Relaxed point defects in BiInTe3 (P21/m)

Each is one defect in a periodic cell, named by the atoms that it adds and removes. Nearby atoms may have rearranged, and its site needn't be the most stable one. Unless it was free, the lattice is the bulk crystal's, which may come from another functional.

One Bi vacancy (Bi11In12Te36, net moment 1 μB), relaxed in r2SCAN+rVV10:
59
Lattice="-8.3455 0 11.0019 -0.4243 0 22.4258 16.4788 12.8389 -10.7909" pbc="T T T"
Te 12.417 9.752 -3.577
Bi 14.502 11.717 -2.649
In 11.651 9.53 -0.949
Te 10.239 11.735 0.148
Te 5.971 5.294 0.559
Te 6.022 9.614 0.806
In 4.529 7.408 1.798
In 12.611 11.748 1.928
Te -0.13 2.829 3.754
Te 3.869 7.406 4.445
Te 7.912 8.122 4.499
Te 11.742 12.228 4.499
Bi 1.539 5.197 4.863
Te 7.455 12.332 5.824
Bi 9.579 10.01 6.141
Bi 14.509 11.837 6.177
Bi -1.844 3.16 6.38
Bi 6.295 7.47 7.025
Te -4.059 0.985 7.245
Te 3.955 5.292 7.417
Te -0.025 5.42 7.416
Te 0.32 1.255 7.57
Te 8.204 9.247 8.639
In -4.794 1.104 9.871
In 3.25 5.043 10.074
In 11.733 9.587 10.353
Te 1.573 2.962 10.777
Te 1.868 7.345 11.12
Te 10.173 11.735 11.302
Te -2.415 1.041 11.501
Te 5.68 5.305 11.635
Te 5.665 9.604 11.711
In -3.862 3.172 12.714
In 4.208 7.399 12.842
In 12.338 11.762 13.211
Te 7.418 11.744 14.41
Te -0.515 4.027 14.673
Te 7.592 6.998 14.766
Bi 1.185 1.349 14.879
Te -4.544 2.699 15.325
Te 3.625 8.02 15.428
Bi 9.348 9.578 15.352
Te 3.536 3.347 15.533
Te 11.474 11.91 15.795
Bi 1.351 5.699 16.337
Bi -2.055 3.313 17.31
Bi 6.09 7.444 17.388
Te 0.162 1.118 17.619
Te 8.23 9.635 18.055
Te -3.885 1.053 18.579
Te 3.822 5.368 18.583
Te 4.072 9.66 18.713
Te -0.19 5.17 18.898
In -4.769 1.149 21.172
In 3.243 5.367 21.25
Te 1.696 3.272 22.405
Te 1.816 7.504 22.481
Te -2.51 0.99 22.929
In -2.837 3.266 24.595

Zn in place of one In atom (Bi10In9Te30Zn, charge +1), loosely relaxed in r2SCAN+rVV10:
50
Lattice="-8.1333 8.5592 -0.211 -0.2122 4.2796 11.2129 8.1333 12.8389 0.211" pbc="T T T"
Te -2.275 5.397 0.135
Te -2.381 9.55 0.143
Te -2.11 13.799 0.237
Te -2.066 18.218 0.235
Te 5.882 14.003 0.272
In -4.02 7.465 1.177
In -3.558 16.021 1.264
In 4.226 16.077 1.313
In -3.739 11.718 1.352
In 4.522 11.832 1.474
Te -0.19 3.324 3.551
Te -0.248 20.182 3.562
Te -0.131 15.955 3.672
Te -0.193 7.485 3.766
Te -0.165 11.802 3.784
Te -4.208 7.491 3.919
Te -4.156 15.994 3.915
Te 3.939 16.088 4.043
Te -4.16 11.713 4.071
Te 3.986 11.837 4.153
Bi -6.577 9.607 4.379
Bi 1.704 9.627 4.891
Bi 1.657 18.168 4.885
Bi 1.699 5.322 4.959
Bi 1.685 13.915 5.003
Bi -1.769 15.976 6.275
Bi -1.745 20.232 6.25
Bi -1.646 7.56 6.399
Bi -1.646 11.734 6.449
Bi 6.301 16.135 6.409
Te -4.154 13.811 7.064
Te 4.104 9.61 7.195
Te 4.027 18.219 7.157
Te 4.184 13.915 7.284
Te 0.343 22.521 7.398
Te -0.075 5.389 7.613
Te 0.248 9.631 7.584
Te -0.001 18.101 7.567
Te 0.006 13.864 7.668
Te -3.444 9.654 8.719
Zn 2.109 22.519 9.509
In -4.96 13.899 9.663
In 3.292 18.245 9.798
In 3.534 9.621 9.884
In 3.536 13.966 9.929
Te -6.58 11.84 10.787
Te 1.665 20.292 10.935
Te 1.87 7.605 11.014
Te 2.034 11.795 10.958
Te 1.934 16.043 11

Zn in place of one In atom (Bi10In9Te30Zn, atomic moments summing to 0.6 μB), loosely relaxed in r2SCAN+rVV10:
50
Lattice="-8.1333 8.5592 -0.211 -0.2122 4.2796 11.2129 8.1333 12.8389 0.211" pbc="T T T"
Te -2.339 9.594 0.119
Te -2.073 5.423 0.194
Te -2.127 13.839 0.227
Te -2.074 18.23 0.231
Te 5.92 14.008 0.288
In -3.852 7.395 1.131
In -3.722 11.73 1.343
In -3.567 16.048 1.292
In 4.385 16.203 1.311
In 4.541 11.86 1.501
Te -0.125 3.171 3.62
Te -0.174 20.269 3.647
Te -0.194 7.447 3.674
Te -0.19 11.754 3.73
Te -0.139 15.987 3.674
Te -4.192 7.494 3.873
Te -4.144 15.971 3.944
Te -4.17 11.718 4.05
Te 3.957 16.055 4.032
Te 3.992 11.79 4.169
Bi -6.522 9.581 4.623
Bi 1.647 9.589 4.84
Bi 1.708 18.157 4.9
Bi 1.646 5.327 4.955
Bi 1.612 13.865 4.978
Bi -1.782 7.578 6.322
Bi -1.769 15.978 6.284
Bi -1.779 20.243 6.288
Bi -1.802 11.67 6.441
Bi 6.269 16.106 6.421
Te -4.193 13.835 7.069
Te 4.068 9.598 7.221
Te 3.999 18.207 7.194
Te 4.094 13.907 7.278
Te 0.197 9.6 7.496
Te -0.119 5.409 7.562
Te -0.023 13.828 7.629
Te 0.004 18.111 7.556
Te 0.122 22.522 7.571
Te -3.468 9.622 8.38
Zn -5.956 9.7 9.201
In -4.953 13.902 9.683
In 3.313 18.292 9.849
In 3.496 9.641 9.896
In 3.516 13.989 9.936
Te -6.477 11.794 10.801
Te 1.863 7.604 11.034
Te 2.016 11.821 10.99
Te 1.948 16.082 11.032
Te 1.769 20.385 10.971

Zn in place of one In atom (Bi20In19Te60Zn, charge -1), relaxed in r2SCAN+rVV10:
100
Lattice="8.3455 8.5592 -11.0019 -16.2666 0 -0.422 -8.3455 12.8389 11.0019" pbc="T T T"
In -3.404 7.498 -9.909
Te -8.063 7.538 -7.728
Te -8.06 11.737 -7.731
Te 0.019 11.765 -7.554
Te 0.013 7.514 -7.548
Te -3.977 7.495 -7.256
Te -3.978 11.783 -7.255
Te 4.154 11.783 -7.056
Te 4.149 7.489 -7.05
Bi -6.308 5.364 -6.482
Bi -6.315 13.919 -6.484
Bi -6.217 9.641 -6.384
Bi 1.783 5.378 -6.27
Bi 1.802 9.644 -6.284
Bi 1.798 13.906 -6.286
Bi -9.7 7.493 -5.123
Bi -9.701 11.743 -5.129
Bi -1.655 7.525 -4.88
Bi -1.649 11.721 -4.885
Te -12.056 5.342 -4.371
Te -12.043 9.619 -4.372
Te -12.056 13.893 -4.378
Te -3.915 5.32 -4.162
Te -3.918 13.915 -4.166
Te -3.884 9.624 -3.999
Te -7.936 5.325 -3.851
Te -7.946 13.918 -3.859
Te -7.934 9.621 -3.804
Te 0.18 5.345 -3.63
Te 0.208 9.624 -3.642
Te 0.187 13.899 -3.64
In -12.646 5.34 -1.723
In -12.649 9.625 -1.726
In -12.65 13.911 -1.732
In -12.649 18.189 -1.729
In -4.523 1.084 -1.507
In -4.536 5.412 -1.507
Zn -4.409 9.621 -1.464
In -4.539 13.832 -1.513
In -4.525 18.166 -1.51
Te -14.123 3.198 -0.576
Te -14.127 7.48 -0.584
Te -14.125 11.767 -0.585
Te -14.13 16.048 -0.586
Te -14.128 20.322 -0.578
Te -5.936 7.604 -0.478
Te -5.94 11.634 -0.483
Te -5.996 3.224 -0.383
Te -5.996 16.018 -0.386
Te -5.992 20.321 -0.374
Te -10.263 1.073 -0.055
Te -10.27 9.636 -0.052
Te -10.269 13.916 -0.057
Te -10.274 18.198 -0.054
Te -10.268 5.347 -0.045
Te -2.106 9.633 0.086
Te -2.147 1.084 0.164
Te -2.144 5.372 0.156
Te -2.148 13.894 0.151
Te -2.149 18.181 0.162
In -11.745 3.204 1.096
In -11.747 7.491 1.088
In -11.748 11.775 1.089
In -11.751 16.051 1.084
In -3.634 7.567 1.228
In -3.641 11.691 1.22
In -3.621 3.247 1.288
In -3.623 16.014 1.287
In -3.616 20.329 1.3
Te -16.448 7.484 3.221
Te -16.452 11.785 3.217
Te -16.45 16.067 3.23
Te -8.32 7.493 3.436
Te -8.33 11.769 3.437
Te -8.317 16.061 3.438
Te -12.341 7.503 3.734
Te -12.344 11.779 3.737
Te -12.335 16.056 3.733
Te -4.215 7.489 3.903
Te -4.216 11.781 3.897
Te -4.218 16.065 3.941
Bi -14.679 9.636 4.498
Bi -14.672 13.919 4.503
Bi -6.516 9.633 4.695
Bi -6.53 13.911 4.696
Bi -18.092 7.472 5.835
Bi -18.098 11.756 5.833
Bi -18.08 16.041 5.853
Bi -9.931 7.468 6.079
Bi -9.934 11.757 6.077
Bi -9.929 16.046 6.083
Te -20.409 9.62 6.624
Te -20.41 13.895 6.626
Te -12.274 9.62 6.842
Te -12.267 13.904 6.846
Te -16.311 9.621 7.122
Te -16.303 13.887 7.127
Te -8.151 9.625 7.344
Te -8.141 13.893 7.344
In -20.989 13.901 9.278

F in place of one Te atom (Bi10FIn10Te29, charge +1), loosely relaxed in r2SCAN+rVV10:
50
Lattice="-8.1333 8.5592 -0.211 -0.2122 4.2796 11.2129 8.1333 12.8389 0.211" pbc="T T T"
Te -2.055 5.467 0.223
Te -2.174 9.709 0.339
Te -2.202 13.901 0.315
Te 6.005 9.611 0.399
Te 6.097 13.89 0.355
In -3.696 16.095 1.323
In -3.67 7.529 1.388
In 4.603 16.071 1.414
In -3.696 11.81 1.524
In 4.546 11.789 1.502
Te -0.267 3.548 3.399
Te -0.324 19.987 3.353
Te -0.19 15.863 3.678
Te -0.247 7.562 3.847
Bi -6.732 9.606 3.941
Te -0.237 11.751 3.881
Te 3.895 16.004 4.045
Te -4.253 16.07 3.983
Te -4.3 7.542 4.051
Te 3.886 11.761 4.147
Te -4.276 11.68 4.2
Bi 1.558 18.106 4.833
Bi 1.608 5.357 4.971
Bi 1.626 13.865 5.05
Bi 1.61 9.625 5.139
Bi -1.756 20.252 6.062
Bi -1.844 15.954 6.298
Bi 6.31 16.069 6.259
Bi -1.808 7.515 6.418
Bi -1.784 11.697 6.492
Te 0.349 22.442 6.907
Te 3.98 18.119 7.133
Te -4.187 13.801 7.15
Te 4.01 9.594 7.326
Te 4.168 13.873 7.268
Te -0.05 18.142 7.482
Te -0.131 5.331 7.566
Te -0.07 13.845 7.675
Te -0.043 9.584 7.796
F -3.648 9.701 7.767
In -4.488 9.747 9.633
In -4.691 14.054 9.805
In 3.578 18.155 9.813
In 3.468 13.947 9.895
In 3.4 9.658 9.986
Te -6.141 11.771 10.719
Te 2.123 20.403 10.774
Te 1.902 11.852 11.013
Te -6.246 16.115 10.975
Te 1.987 16.12 10.986

F in place of one Te atom (Bi10FIn10Te29, charge -1), loosely relaxed in r2SCAN+rVV10:
50
Lattice="-8.1333 8.5592 -0.211 -0.2122 4.2796 11.2129 8.1333 12.8389 0.211" pbc="T T T"
Te -6.295 7.66 -0.103
Te -2.16 5.498 0.079
Te -2.365 9.672 0.224
Te -2.192 13.896 0.316
Te 5.933 14.021 0.313
Te 6.035 9.681 0.458
In -3.813 7.415 1.243
In 4.395 16.274 1.268
In -3.768 11.784 1.43
In -3.611 16.111 1.38
In 4.553 11.889 1.514
Te -0.186 3.445 3.503
Te -0.234 20.025 3.507
Te -0.116 7.522 3.831
Te -0.123 15.89 3.771
Te -0.145 11.701 3.864
Te -4.174 7.498 4
Te 3.954 16.01 4.005
Bi -6.629 9.57 4.132
Te -4.188 11.713 4.14
Te -4.131 16.036 4.052
Te 3.988 11.741 4.177
Bi 1.767 18.105 4.925
Bi 1.694 5.315 5.07
Bi 1.693 9.585 5.141
Bi 1.696 13.842 5.075
Bi -1.712 20.189 6.162
Bi 6.355 16.051 6.336
Bi -1.807 7.547 6.364
Bi -1.783 11.547 6.449
Bi -1.72 15.885 6.377
F -3.154 9.558 6.779
Te 0.336 22.412 7.092
Te -4.182 13.671 7.259
Te 4.181 13.865 7.341
Te 4.003 18.163 7.256
Te 4.076 9.553 7.363
Te -0.113 5.294 7.601
Te 0.004 18.088 7.565
Te 0.019 13.76 7.678
Te 0.049 9.531 7.772
In -4.924 10.006 8.858
In -5.051 13.942 9.848
In 3.285 18.305 9.902
In 3.408 9.712 9.994
In 3.477 13.999 9.964
Te 1.835 20.455 10.897
Te 1.799 7.689 11.144
Te 1.955 11.89 11.102
Te 1.934 16.093 11.075

F in place of one Te atom (Bi10FIn10Te29, atomic moments summing to 0.6 μB), loosely relaxed in r2SCAN+rVV10:
50
Lattice="-8.1333 8.5592 -0.211 -0.2122 4.2796 11.2129 8.1333 12.8389 0.211" pbc="T T T"
Te -2.264 5.565 -0.037
Te -2.322 9.711 0.305
Te 5.981 14.009 0.284
Te -2.183 13.932 0.382
Te 6.017 9.691 0.451
In 4.404 16.236 1.196
In -3.833 7.493 1.295
In -3.645 16.148 1.392
In -3.732 11.827 1.524
In 4.537 11.9 1.502
Te -0.235 3.576 3.415
Te -0.283 19.947 3.414
Te -0.176 15.821 3.762
Bi -6.663 9.582 3.882
Te -0.164 11.692 3.94
Te 3.917 15.986 3.903
Te -4.246 7.517 4.023
Te -0.189 7.544 3.951
Te -4.192 16.02 4.059
Te -4.229 11.666 4.221
Te 3.97 11.743 4.17
Bi 1.687 18.062 4.846
Bi 1.654 5.313 5.069
Bi 1.691 13.828 5.087
Bi 1.692 9.585 5.212
Bi -1.666 20.195 6.101
Bi 6.374 16.033 6.256
Bi -1.77 15.867 6.368
Bi -1.811 7.526 6.496
Bi -1.751 11.559 6.546
Te 0.484 22.43 6.885
Te 4.02 18.051 7.111
Te -4.196 13.635 7.276
Te 4.211 13.849 7.312
F -3.357 9.544 7.447
Te 4.097 9.563 7.386
Te 0.013 18.066 7.51
Te -0.152 5.275 7.627
Te -0.014 13.749 7.708
Te 0.057 9.527 7.859
In -4.764 9.989 9.091
In 3.424 18.225 9.773
In -4.945 14.032 9.874
In 3.489 14.005 9.935
In 3.442 9.723 10.03
Te 1.964 20.48 10.599
Te -6.448 11.916 10.969
Te 1.951 16.142 11.013
Te 1.951 11.91 11.083
Te 1.838 7.698 11.208

F in place of one Te atom (Bi10FIn10Te29, charge +1), loosely relaxed in HSE06:
50
Lattice="-8.1333 8.5592 -0.211 -0.2122 4.2796 11.2129 8.1333 12.8389 0.211" pbc="T T T"
Te -2.091 5.453 0.262
Te 5.971 9.616 0.441
Te -2.217 9.7 0.366
Te -2.24 13.903 0.351
Te 6.044 13.883 0.384
In -3.711 16.098 1.346
In -3.695 7.515 1.395
In 4.565 16.065 1.426
In -3.727 11.804 1.522
In 4.519 11.781 1.524
Te -0.268 3.583 3.443
Te -0.329 19.993 3.392
Te -0.17 15.88 3.725
Te -0.211 7.575 3.88
Bi -6.733 9.621 3.94
Te -0.2 11.764 3.911
Te -4.317 7.548 4.048
Te -4.259 16.094 4.002
Te 3.889 16.027 4.061
Te -4.303 11.711 4.189
Te 3.897 11.78 4.168
Bi 1.553 18.122 4.854
Bi 1.61 5.369 4.993
Bi 1.629 9.639 5.149
Bi 1.629 13.875 5.063
Bi -1.756 20.243 6.058
Bi 6.295 16.067 6.248
Bi -1.843 15.951 6.28
Bi -1.789 7.495 6.391
Bi -1.771 11.7 6.464
Te 0.302 22.434 6.86
Te -4.165 13.803 7.132
Te 4 18.088 7.117
Te 4.026 9.582 7.317
Te 4.161 13.861 7.255
Te -0.065 18.127 7.444
Te -0.15 5.319 7.525
Te -0.088 13.839 7.631
Te -0.045 9.574 7.743
F -3.648 9.71 7.794
In -4.473 9.745 9.647
In -4.66 14.047 9.781
In 3.593 18.142 9.794
In 3.493 13.941 9.884
In 3.43 9.655 9.973
Te -6.103 11.774 10.697
Te 2.158 20.392 10.745
Te -6.205 16.105 10.929
Te 1.948 11.842 10.992
Te 2.024 16.108 10.964

F in place of one Te atom (Bi10FIn10Te29, atomic moments summing to 0.6 μB), loosely relaxed in HSE06:
50
Lattice="-8.1333 8.5592 -0.211 -0.2122 4.2796 11.2129 8.1333 12.8389 0.211" pbc="T T T"
Te -2.279 5.551 0.03
Te -2.342 9.713 0.341
Te 5.93 14.001 0.319
Te -2.222 13.942 0.4
Te 5.979 9.693 0.488
In 4.383 16.231 1.227
In -3.848 7.495 1.311
In -3.669 16.152 1.402
In -3.753 11.834 1.524
In 4.509 11.888 1.526
Te -0.28 19.938 3.42
Te -0.221 3.61 3.457
Te -0.151 15.837 3.81
Bi -6.675 9.582 3.869
Te 3.904 16.017 3.932
Te -4.283 7.529 4.029
Te -0.166 7.555 3.979
Te -0.148 11.714 3.975
Te -4.203 16.048 4.065
Te -4.277 11.696 4.208
Te 3.97 11.769 4.193
Bi 1.69 18.077 4.872
Bi 1.653 5.33 5.085
Bi 1.69 13.835 5.101
Bi 1.696 9.6 5.21
Bi -1.661 20.185 6.082
Bi 6.369 16.03 6.24
Bi -1.769 15.867 6.356
Bi -1.795 7.511 6.475
Bi -1.742 11.569 6.524
Te 0.436 22.413 6.831
Te 4.041 18.025 7.105
Te -4.186 13.635 7.262
Te 4.208 13.832 7.29
Te 4.096 9.554 7.362
F -3.356 9.526 7.46
Te -0.011 18.055 7.477
Te -0.171 5.255 7.588
Te -0.037 13.738 7.67
Te 0.053 9.522 7.809
In -4.725 9.967 9.123
In 3.448 18.215 9.759
In -4.897 14.029 9.863
In 3.518 13.998 9.909
In 3.467 9.715 10.006
Te 2.004 20.455 10.594
Te -6.411 11.935 10.95
Te 1.994 11.901 11.041
Te 1.997 16.126 10.981
Te 1.879 7.688 11.179

F in place of one Te atom (Bi10FIn10Te29, charge -1), relaxed in HSE06:
50
Lattice="-8.1333 8.5592 -0.211 -0.2122 4.2796 11.2129 8.1333 12.8389 0.211" pbc="T T T"
Te -6.278 7.687 -0.105
Te -2.185 5.496 0.159
Te -2.373 9.677 0.272
Te -2.226 13.913 0.348
Te 5.89 14.014 0.351
Te 5.985 9.68 0.491
In -3.837 7.423 1.262
In 4.37 16.271 1.293
In -3.776 11.793 1.446
In -3.644 16.116 1.401
In 4.52 11.88 1.535
Te -0.191 3.488 3.531
Te -0.229 20.001 3.508
Te -0.1 15.895 3.815
Te -0.087 7.534 3.861
Te -0.117 11.713 3.897
Te -4.213 7.49 4.007
Te 3.941 16.028 4.031
Bi -6.658 9.569 4.091
Te -4.226 11.744 4.142
Te -4.153 16.056 4.068
Te 3.986 11.761 4.198
Bi 1.785 18.112 4.958
Bi 1.687 5.326 5.092
Bi 1.702 9.596 5.149
Bi 1.69 13.845 5.092
Bi -1.702 20.181 6.137
Bi -1.792 7.546 6.336
Bi 6.355 16.044 6.312
Bi -1.764 11.555 6.423
Bi -1.716 15.883 6.355
F -3.124 9.556 6.741
Te 0.317 22.41 7.026
Te 4.077 9.535 7.344
Te -4.181 13.659 7.256
Te 4.178 13.852 7.321
Te 4.022 18.142 7.255
Te -0.022 18.075 7.526
Te -0.136 5.274 7.561
Te -0.004 13.757 7.639
Te 0.05 9.532 7.735
In -4.884 9.998 8.846
In -4.994 13.941 9.853
In 3.497 13.994 9.94
In 3.307 18.294 9.894
In 3.441 9.703 9.98
Te 1.859 20.424 10.889
Te 1.965 16.08 11.047
Te 1.846 7.679 11.124
Te 1.991 11.881 11.066

Ru in place of one In atom (Bi10In9RuTe30, charge -1), relaxed in r2SCAN+rVV10:
50
Lattice="-8.1333 8.5592 -0.211 -0.2122 4.2796 11.2129 8.1333 12.8389 0.211" pbc="T T T"
Te -2.379 9.459 0.081
Te -2.102 13.861 0.149
Te 6.043 9.716 0.43
Te 5.772 14.103 0.391
In -4.081 7.367 1.107
In -3.67 11.695 1.175
In -3.516 16.051 1.288
In 4.064 16.207 1.401
In 4.499 11.871 1.529
Te 0.011 11.771 3.638
Te -0.075 7.515 3.745
Te -0.009 16.008 3.736
Te -0.141 3.237 3.945
Te -4.08 7.418 3.867
Te -4.107 11.838 3.858
Te -4.069 16.074 3.946
Te -0.102 20.216 3.91
Te 4.108 11.787 4.224
Te 4.074 16.059 4.153
Bi -6.233 9.602 4.728
Bi 1.753 5.379 5.047
Bi 1.774 9.656 4.956
Bi 1.834 13.895 4.983
Bi 1.857 18.124 5.066
Bi -1.694 11.737 6.213
Bi -1.723 7.545 6.311
Bi -1.655 15.963 6.317
Bi -1.538 20.222 6.546
Bi 6.569 16.072 6.807
Te -4.048 13.845 7.044
Te -4.172 9.672 7.055
Te 4.131 9.572 7.258
Te 4.178 13.86 7.323
Te 4.128 18.156 7.349
Te 0.027 9.67 7.587
Te 0.046 13.806 7.603
Te 0.07 5.519 7.704
Te 0.108 18.002 7.739
Te 0.325 22.427 7.767
Ru -5.609 9.61 9.217
In -5.013 13.769 9.609
In 3.454 9.643 9.886
In 3.474 14.011 9.938
In 3.141 18.386 9.915
Te -3.345 9.62 10.566
Te -6.607 11.583 10.577
Te 1.512 20.555 10.893
Te 1.863 7.538 10.957
Te 2.023 11.81 11.043
Te 1.894 16.07 11.093

Ru in place of one In atom (Bi10In9RuTe30, charge +1), loosely relaxed in r2SCAN+rVV10:
50
Lattice="-8.1333 8.5592 -0.211 -0.2122 4.2796 11.2129 8.1333 12.8389 0.211" pbc="T T T"
Te -2.306 9.486 0.125
Te -2.051 13.836 0.25
Te 6.094 9.726 0.413
Te 5.788 14.105 0.373
In -4.099 7.443 1.059
In -3.608 11.678 1.31
In -3.448 16.081 1.307
In 4.11 16.241 1.363
In 4.551 11.859 1.533
Te 0.088 7.457 3.581
Te 0.068 11.795 3.573
Te -0.065 16.022 3.708
Te -4.109 7.364 3.793
Te -0.037 3.179 3.904
Te -0.168 20.267 3.86
Te -4.055 11.666 4.013
Te -4.016 16.054 3.973
Te 4.077 16.125 4.117
Te 4.108 11.789 4.234
Bi -6.304 9.443 4.786
Bi 1.838 9.63 4.908
Bi 1.856 13.95 4.938
Bi 1.865 5.316 5.018
Bi 1.733 18.132 5.008
Bi -1.536 7.512 6.072
Bi -1.532 11.813 6.119
Bi -1.699 15.983 6.294
Bi -1.712 20.311 6.463
Bi 6.668 16.166 6.715
Te -4.048 13.637 7.108
Te -4.544 8.586 7.32
Te 4.076 9.622 7.312
Te 4.126 14.191 7.306
Te 3.977 18.427 7.362
Te -0.009 9.635 7.513
Te 0.123 13.845 7.542
Te 0.126 5.611 7.653
Te 0.008 18.103 7.658
Te 0.193 22.575 7.786
Ru -5.773 9.702 9.256
In -4.918 13.884 9.681
In 3.509 13.993 9.942
In 3.522 9.639 9.984
In 3.139 18.279 9.996
Te -3.442 9.709 10.507
Te -6.684 11.823 10.633
Te 1.559 20.518 10.835
Te 1.917 7.562 11.081
Te 2.075 11.827 11.074
Te 1.893 16.028 11.136

Ru in place of one In atom (Bi10In9RuTe30, charge -3), loosely relaxed in r2SCAN+rVV10:
50
Lattice="-8.1333 8.5592 -0.211 -0.2122 4.2796 11.2129 8.1333 12.8389 0.211" pbc="T T T"
Te -2.504 9.67 0.071
Te -2.46 13.965 0.055
Te 5.801 9.733 0.178
Te 5.791 14.125 0.306
In -4.031 7.495 1.119
In -3.853 11.813 1.254
In 4.419 11.901 1.344
In 4.402 7.641 1.435
In 4.193 16.274 1.381
Te 0.188 20.16 3.613
Te 0.143 16 3.653
Te 0.05 7.417 3.828
Te -3.93 7.371 3.871
Te -0.014 11.726 3.872
Te -4.053 15.994 3.93
Te -0.029 3.142 4.008
Te 4.067 11.678 4.039
Te -4.001 11.786 3.979
Te 4.199 15.989 4.111
Bi -6.145 9.5 4.8
Bi 2.013 18.082 5.022
Bi 1.815 9.562 5.115
Bi 1.89 13.88 5.14
Bi 1.902 5.254 5.198
Bi -1.659 19.613 5.878
Bi -1.651 16.48 5.98
Bi -1.71 7.408 6.336
Bi -1.566 11.773 6.465
Bi 6.792 15.866 6.906
Te -4.019 9.466 7.1
Te -3.982 13.922 7.183
Te 4.269 13.711 7.294
Te 4.241 17.965 7.33
Te 3.936 9.577 7.478
Te 0.04 9.542 7.708
Te 0.155 13.887 7.66
Te 0.29 18.111 7.686
Te 0.131 5.406 7.825
Te 0.52 22.335 7.809
Ru -5.461 9.811 9.249
In -5.245 13.866 9.604
In 3.033 14.042 9.687
In 3.152 18.491 9.788
In 2.874 9.724 9.973
Te -3.187 9.765 10.66
Te -6.622 11.633 10.723
Te 1.688 20.687 10.837
Te 1.774 16.256 10.992
Te 1.578 7.516 11.209
Te 1.681 12.003 11.196

Ru in place of one In atom (Bi10In9RuTe30, charge -2, atomic moments summing to 0.7 μB), loosely relaxed in r2SCAN+rVV10:
50
Lattice="-8.1333 8.5592 -0.211 -0.2122 4.2796 11.2129 8.1333 12.8389 0.211" pbc="T T T"
Te -2.408 9.516 0.019
Te -2.109 13.917 0.144
Te 5.573 14.168 0.233
Te 5.978 9.82 0.365
In -4.051 7.385 1.025
In -3.664 11.738 1.18
In -3.517 16.142 1.25
In 4.352 11.962 1.398
In 3.957 16.167 1.454
Te 0.012 11.741 3.639
Te -4.03 7.402 3.799
Te -0.017 7.458 3.752
Te 0.035 15.992 3.752
Te -4.09 11.813 3.87
Te -4.026 16.057 3.923
Te -0.025 20.179 3.9
Te -0.144 3.193 4.134
Te 4.123 11.767 4.115
Te 4.141 15.998 4.185
Bi -6.173 9.553 4.791
Bi 1.783 9.63 4.953
Bi 1.892 13.853 4.966
Bi 1.791 5.367 5.12
Bi 1.973 18.089 5.051
Bi -1.655 11.692 6.228
Bi -1.798 7.452 6.288
Bi -1.643 15.91 6.287
Bi -1.473 20.143 6.515
Bi 6.617 16.064 6.989
Te -4.151 9.671 7.137
Te -3.994 13.834 7.054
Te 4.141 9.523 7.26
Te 4.226 13.797 7.284
Te 4.216 18.103 7.333
Te 0.047 9.623 7.56
Te 0.072 13.777 7.59
Te 0.192 17.968 7.739
Te 0.131 5.574 7.775
Te 0.368 22.28 7.793
Ru -5.653 9.459 9.278
In -5.114 13.86 9.563
In 2.763 18.66 9.733
In 3.447 9.704 9.879
In 3.411 14.107 9.859
Te -6.56 11.579 10.477
Te -3.367 9.523 10.626
Te 1.848 7.63 11.003
Te 2.02 11.884 11.006
Te 1.775 16.12 10.974
Te 1.291 20.696 11.239

Ru in place of one In atom (Bi10In9RuTe30, atomic moments summing to 0.8 μB), loosely relaxed in r2SCAN+rVV10:
50
Lattice="-8.1333 8.5592 -0.211 -0.2122 4.2796 11.2129 8.1333 12.8389 0.211" pbc="T T T"
Te -2.323 9.501 0.14
Te -2.078 13.872 0.202
Te 6.078 9.734 0.427
Te 5.858 14.098 0.385
In -4.087 7.438 1.116
In -3.643 11.723 1.255
In -3.482 16.089 1.313
In 4.107 16.195 1.334
In 4.527 11.88 1.53
Te -0.037 7.512 3.677
Te -0.033 11.759 3.688
Te -0.06 15.986 3.726
Te -0.134 3.232 3.861
Te -4.137 7.421 3.855
Te -4.112 11.775 3.941
Te -0.164 20.223 3.92
Te -4.065 16.059 3.968
Te 4.028 16.057 4.076
Te 4.078 11.781 4.214
Bi -6.295 9.571 4.751
Bi 1.741 5.354 5.001
Bi 1.783 9.634 4.96
Bi 1.808 13.893 4.981
Bi 1.78 18.106 5.025
Bi -1.656 7.514 6.256
Bi -1.653 11.713 6.269
Bi -1.69 15.938 6.319
Bi -1.577 20.218 6.571
Bi 6.53 16.087 6.708
Te -4.257 9.461 7.116
Te -4.074 13.772 7.05
Te 4.127 9.573 7.285
Te 4.159 13.891 7.301
Te 4.124 18.185 7.252
Te 0.051 9.609 7.61
Te 0.045 13.781 7.611
Te 0.065 5.495 7.667
Te 0.098 17.979 7.718
Te 0.239 22.504 7.796
Ru -5.672 9.696 9.221
In -4.891 13.886 9.645
In 3.493 9.672 9.93
In 3.51 14.01 9.933
In 3.319 18.302 9.859
Te -3.38 9.704 10.568
Te -6.609 11.761 10.586
Te 1.603 20.461 10.745
Te 1.896 7.566 11.012
Te 2.05 11.842 11.065
Te 1.939 16.113 11.055

Ru in place of one In atom (Bi10In9RuTe30, charge +1), loosely relaxed in HSE06:
50
Lattice="-8.1333 8.5592 -0.211 -0.2122 4.2796 11.2129 8.1333 12.8389 0.211" pbc="T T T"
Te -2.351 9.496 0.139
Te -2.105 13.852 0.268
Te 6.037 9.723 0.444
Te 5.729 14.102 0.395
In -4.1 7.429 1.066
In -3.638 11.684 1.313
In -3.501 16.078 1.32
In 4.065 16.233 1.378
In 4.516 11.857 1.554
Te 0.131 7.488 3.603
Te 0.088 11.817 3.619
Te -4.145 7.374 3.795
Te -0.076 16.032 3.754
Te 0.012 3.166 3.942
Te -0.164 20.312 3.914
Te -4.066 11.703 4.012
Te -4.025 16.084 3.989
Te 4.043 16.145 4.13
Te 4.099 11.815 4.255
Bi -6.292 9.435 4.835
Bi 1.861 9.655 4.919
Bi 1.9 5.323 5.021
Bi 1.863 13.972 4.966
Bi 1.718 18.146 4.998
Bi -1.499 7.5 6.037
Bi -1.523 11.804 6.106
Bi -1.699 15.976 6.283
Bi -1.708 20.31 6.472
Bi 6.731 16.133 6.702
Te -4.067 13.608 7.086
Te -4.513 8.501 7.321
Te 4.097 9.629 7.286
Te 4.124 14.204 7.29
Te 3.942 18.482 7.363
Te -0.014 9.609 7.469
Te 0.088 13.832 7.513
Te 0.131 5.596 7.607
Te -0.015 18.087 7.611
Te 0.202 22.548 7.78
Ru -5.696 9.71 9.234
In -4.915 13.86 9.661
In 3.532 9.641 9.949
In 3.518 13.988 9.921
In 3.122 18.285 10.002
Te -3.433 9.677 10.564
Te -6.634 11.793 10.629
Te -6.181 16.118 10.821
Te 1.597 20.543 10.792
Te 2.089 11.821 11.036
Te 1.915 16.013 11.121
